Relaxed crystal structures

Ni2Pt2B (P63/mmc), relaxed in r2SCAN:
{"group": "P6_3/mmc", "cell": {"a": 2.704, "c": 18.535}, "sites": [["Ni", "4e", 0, 0, 0.1827], ["Pt", "4f", "1/3", "2/3", 0.0658], ["B", "2c", "1/3", "2/3", 0.25]]}
